Relaxed surfaces of Y2Ti3O9 (Pnma)

Miller indices refer to the conventional cell with roughly a = 16.6 Å, b = 7.7 Å, c = 5.3 Å. A slab's termination, or an adsorbate's site, needn't be the most stable one. Unless it was free, the lattice is the bulk crystal's, which may come from another functional.

A (010) slab with OH added as an adsorbate (1 H, 37 O, 12 Ti and 8 Y atoms, net moment 1 μB), relaxed in r2SCAN with the first 33 atoms held:
58
Lattice="5.2656 0 0 0 16.3773 0 0 0 22.9132" pbc="T T F"
O 2.154 2.443 6.278
O 0.245 5.292 6.287
O 0.499 16.035 6.347
Y 2.552 0.29 6.504
Y 0.145 3.172 6.645
O 4.185 1.499 7.574
Ti 0.01 5.769 7.95
O 3.804 9.855 7.906
O 3.497 15.229 7.886
O 3.864 4.216 8.044
O 4.146 7.193 8.034
Ti 5.249 16.17 8.076
Ti 2.725 2.769 8.178
O 4.235 12.532 8.239
O 1.611 0.951 8.407
O 1.248 3.918 8.412
Ti 2.826 8.46 8.532
O 1.11 9.319 8.611
Ti 5.245 10.83 8.572
Ti 2.748 13.443 8.552
O 1.523 6.713 8.714
O 1.437 12.171 8.684
O 1.009 14.791 8.871
Y 2.535 5.144 10.031
O 4.663 0.18 10.123
O 2.989 2.688 10.089
O 4.755 5.682 10.138
Y 0.206 7.951 10.238
Y 2.427 16.139 10.175
O 3.235 8.369 10.29
O 4.909 10.877 10.325
O 3.143 13.871 10.275
Y 0.098 13.333 10.382
O 1.611 6.584 11.519
O 1.125 14.932 11.723
O 1.482 1.17 11.803
O 1.241 4.023 11.825
Ti 5.075 0.174 11.882
Ti 2.664 2.63 11.851
Ti 5.162 5.358 11.894
O 1.032 9.152 11.947
O 1.456 12.197 11.896
O 3.73 4.282 12.177
Ti 0.131 10.937 12.226
Ti 2.592 8.039 12.372
O 4.108 12.378 12.418
O 3.772 15.306 12.367
O 4.047 1.583 12.526
Ti 2.624 13.812 12.488
O 4.41 7.015 12.601
O 3.762 9.669 12.781
O 2.021 7.843 14.027
O 0.713 10.673 14.01
Y 5.206 8.585 14.095
Y 2.811 11.222 14.07
O 2.405 13.399 14.152
O 3.812 9.802 15.563
H 4.124 10.08 16.427

A (010) slab with OH added as an adsorbate (1 H, 37 O, 12 Ti and 8 Y atoms, net moment 1 μB), relaxed in r2SCAN with the first 33 atoms held:
58
Lattice="5.2656 0 0 0 16.3773 0 0 0 22.9132" pbc="T T F"
O 2.154 2.443 6.278
O 0.245 5.292 6.287
O 0.499 16.035 6.347
Y 2.552 0.29 6.504
Y 0.145 3.172 6.645
O 4.185 1.499 7.574
Ti 0.01 5.769 7.95
O 3.804 9.855 7.906
O 3.497 15.229 7.886
O 3.864 4.216 8.044
O 4.146 7.193 8.034
Ti 5.249 16.17 8.076
Ti 2.725 2.769 8.178
O 4.235 12.532 8.239
O 1.611 0.951 8.407
O 1.248 3.918 8.412
Ti 2.826 8.46 8.532
O 1.11 9.319 8.611
Ti 5.245 10.83 8.572
Ti 2.748 13.443 8.552
O 1.523 6.713 8.714
O 1.437 12.171 8.684
O 1.009 14.791 8.871
Y 2.535 5.144 10.031
O 4.663 0.18 10.123
O 2.989 2.688 10.089
O 4.755 5.682 10.138
Y 0.206 7.951 10.238
Y 2.427 16.139 10.175
O 3.235 8.369 10.29
O 4.909 10.877 10.325
O 3.143 13.871 10.275
Y 0.098 13.333 10.382
O 1.616 6.608 11.542
O 1.113 14.921 11.707
O 1.515 1.159 11.8
O 1.238 4.016 11.846
Ti 5.086 0.217 11.877
Ti 2.715 2.614 11.855
Ti 5.158 5.38 12.045
O 1.019 9.16 11.969
O 1.404 12.14 12.034
O 3.664 4.328 12.168
O 4.339 7.176 12.269
Ti 2.656 8.073 12.27
Ti 5.184 10.893 12.266
O 4.052 12.406 12.377
O 3.753 15.362 12.373
O 4.113 1.64 12.519
Ti 2.625 13.911 12.481
O 3.735 9.729 12.786
Y 2.493 11.311 13.802
Y 0.106 8.253 13.881
O 0.281 5.881 13.97
O 2.261 7.98 14.033
O 0.497 10.555 14.115
O 2.403 13.454 14.147
H 1.11 5.515 14.297

A (010) slab (36 O, 12 Ti and 8 Y atoms), relaxed in r2SCAN with the first 33 atoms held:
56
Lattice="5.2656 0 0 0 16.3773 0 0 0 22.9132" pbc="T T F"
O 2.154 2.443 6.278
O 0.245 5.292 6.287
O 0.499 16.035 6.347
Y 2.552 0.29 6.504
Y 0.145 3.172 6.645
O 4.185 1.499 7.574
Ti 0.01 5.769 7.95
O 3.804 9.855 7.906
O 3.497 15.229 7.886
O 3.864 4.216 8.044
O 4.146 7.193 8.034
Ti 5.249 16.17 8.076
Ti 2.725 2.769 8.178
O 4.235 12.532 8.239
O 1.611 0.951 8.407
O 1.248 3.918 8.412
Ti 2.826 8.46 8.532
O 1.11 9.319 8.611
Ti 5.245 10.83 8.572
Ti 2.748 13.443 8.552
O 1.523 6.713 8.714
O 1.437 12.171 8.684
O 1.009 14.791 8.871
Y 2.535 5.144 10.031
O 4.663 0.18 10.123
O 2.989 2.688 10.089
O 4.755 5.682 10.138
Y 0.206 7.951 10.238
Y 2.427 16.139 10.175
O 3.235 8.369 10.29
O 4.909 10.877 10.325
O 3.143 13.871 10.275
Y 0.098 13.333 10.382
O 1.623 6.602 11.542
O 1.195 3.981 11.729
O 1.111 14.902 11.699
O 1.524 1.13 11.803
Ti 2.655 2.641 11.841
Ti 5.073 0.273 11.881
Ti 5.15 5.255 11.86
O 1.021 9.138 12.006
O 1.387 12.108 12
O 3.664 4.343 12.174
Ti 5.176 10.959 12.235
Ti 2.649 7.98 12.337
O 4.036 12.405 12.369
O 3.754 15.381 12.378
O 4.094 1.668 12.509
O 4.401 7.039 12.528
Ti 2.623 13.96 12.463
O 3.714 9.688 12.84
Y 2.491 11.364 13.769
Y 0.081 8.48 13.908
O 2.133 7.847 14.066
O 0.482 10.633 14.133
O 2.388 13.483 14.127

A (010) slab (36 O, 12 Ti and 8 Y atoms), relaxed in HSE06+D4 with the first 33 atoms held:
56
Lattice="5.2656 0 0 0 16.3773 0 0 0 22.9132" pbc="T T F"
O 2.154 2.443 6.278
O 0.245 5.292 6.287
O 0.499 16.035 6.347
Y 2.552 0.29 6.504
Y 0.145 3.172 6.645
O 4.185 1.499 7.574
Ti 0.01 5.769 7.95
O 3.804 9.855 7.906
O 3.497 15.229 7.886
O 3.864 4.216 8.044
O 4.146 7.193 8.034
Ti 5.249 16.17 8.076
Ti 2.725 2.769 8.178
O 4.235 12.532 8.239
O 1.611 0.951 8.407
O 1.248 3.918 8.412
Ti 2.826 8.46 8.532
O 1.11 9.319 8.611
Ti 5.245 10.83 8.572
Ti 2.748 13.443 8.552
O 1.523 6.713 8.714
O 1.437 12.171 8.684
O 1.009 14.791 8.871
Y 2.535 5.144 10.031
O 4.663 0.18 10.123
O 2.989 2.688 10.089
O 4.755 5.682 10.138
Y 0.206 7.951 10.238
Y 2.427 16.139 10.175
O 3.235 8.369 10.29
O 4.909 10.877 10.325
O 3.143 13.871 10.275
Y 0.098 13.333 10.382
O 1.625 6.609 11.52
O 1.21 3.999 11.717
O 1.124 14.909 11.682
O 1.506 1.143 11.775
Ti 2.643 2.64 11.82
Ti 5.149 5.251 11.841
Ti 5.067 0.274 11.862
O 1.029 9.135 11.974
O 1.369 12.111 11.974
O 3.684 4.328 12.145
Ti 5.167 10.961 12.214
Ti 2.649 7.98 12.301
O 4.03 12.388 12.34
Ti 2.631 13.964 12.433
O 3.768 15.369 12.352
O 4.069 1.649 12.471
O 4.401 7.034 12.499
O 3.72 9.683 12.811
Y 2.482 11.36 13.708
Y 0.09 8.477 13.854
O 2.131 7.843 14.012
O 0.488 10.624 14.079
O 2.401 13.472 14.077

A (010) slab with OH added as an adsorbate (1 H, 37 O, 12 Ti and 8 Y atoms, net moment 1 μB), relaxed in HSE06+D4 with the first 33 atoms held:
58
Lattice="5.2656 0 0 0 16.3773 0 0 0 22.9132" pbc="T T F"
O 2.154 2.443 6.278
O 0.245 5.292 6.287
O 0.499 16.035 6.347
Y 2.552 0.29 6.504
Y 0.145 3.172 6.645
O 4.185 1.499 7.574
Ti 0.01 5.769 7.95
O 3.804 9.855 7.906
O 3.497 15.229 7.886
O 3.864 4.216 8.044
O 4.146 7.193 8.034
Ti 5.249 16.17 8.076
Ti 2.725 2.769 8.178
O 4.235 12.532 8.239
O 1.611 0.951 8.407
O 1.248 3.918 8.412
Ti 2.826 8.46 8.532
O 1.11 9.319 8.611
Ti 5.245 10.83 8.572
Ti 2.748 13.443 8.552
O 1.523 6.713 8.714
O 1.437 12.171 8.684
O 1.009 14.791 8.871
Y 2.535 5.144 10.031
O 4.663 0.18 10.123
O 2.989 2.688 10.089
O 4.755 5.682 10.138
Y 0.206 7.951 10.238
Y 2.427 16.139 10.175
O 3.235 8.369 10.29
O 4.909 10.877 10.325
O 3.143 13.871 10.275
Y 0.098 13.333 10.382
O 1.589 6.587 11.539
O 1.118 14.937 11.688
O 1.539 1.172 11.776
Ti 2.782 2.573 11.846
Ti 5.107 0.19 11.851
O 1.23 3.989 11.89
O 1.01 9.143 11.946
Ti 5.055 5.455 12.035
O 1.374 12.133 11.998
O 3.604 4.372 12.124
Ti 2.613 8.1 12.245
Ti 5.162 10.935 12.241
O 4.311 7.177 12.252
O 3.763 15.374 12.342
O 4.033 12.403 12.363
Ti 2.638 13.914 12.448
O 4.166 1.648 12.491
O 3.723 9.723 12.77
Y 2.47 11.321 13.733
Y 0.086 8.287 13.844
O 0.242 5.895 13.946
O 2.227 7.975 13.984
O 0.492 10.554 14.063
O 2.399 13.467 14.088
H 1.077 5.549 14.267
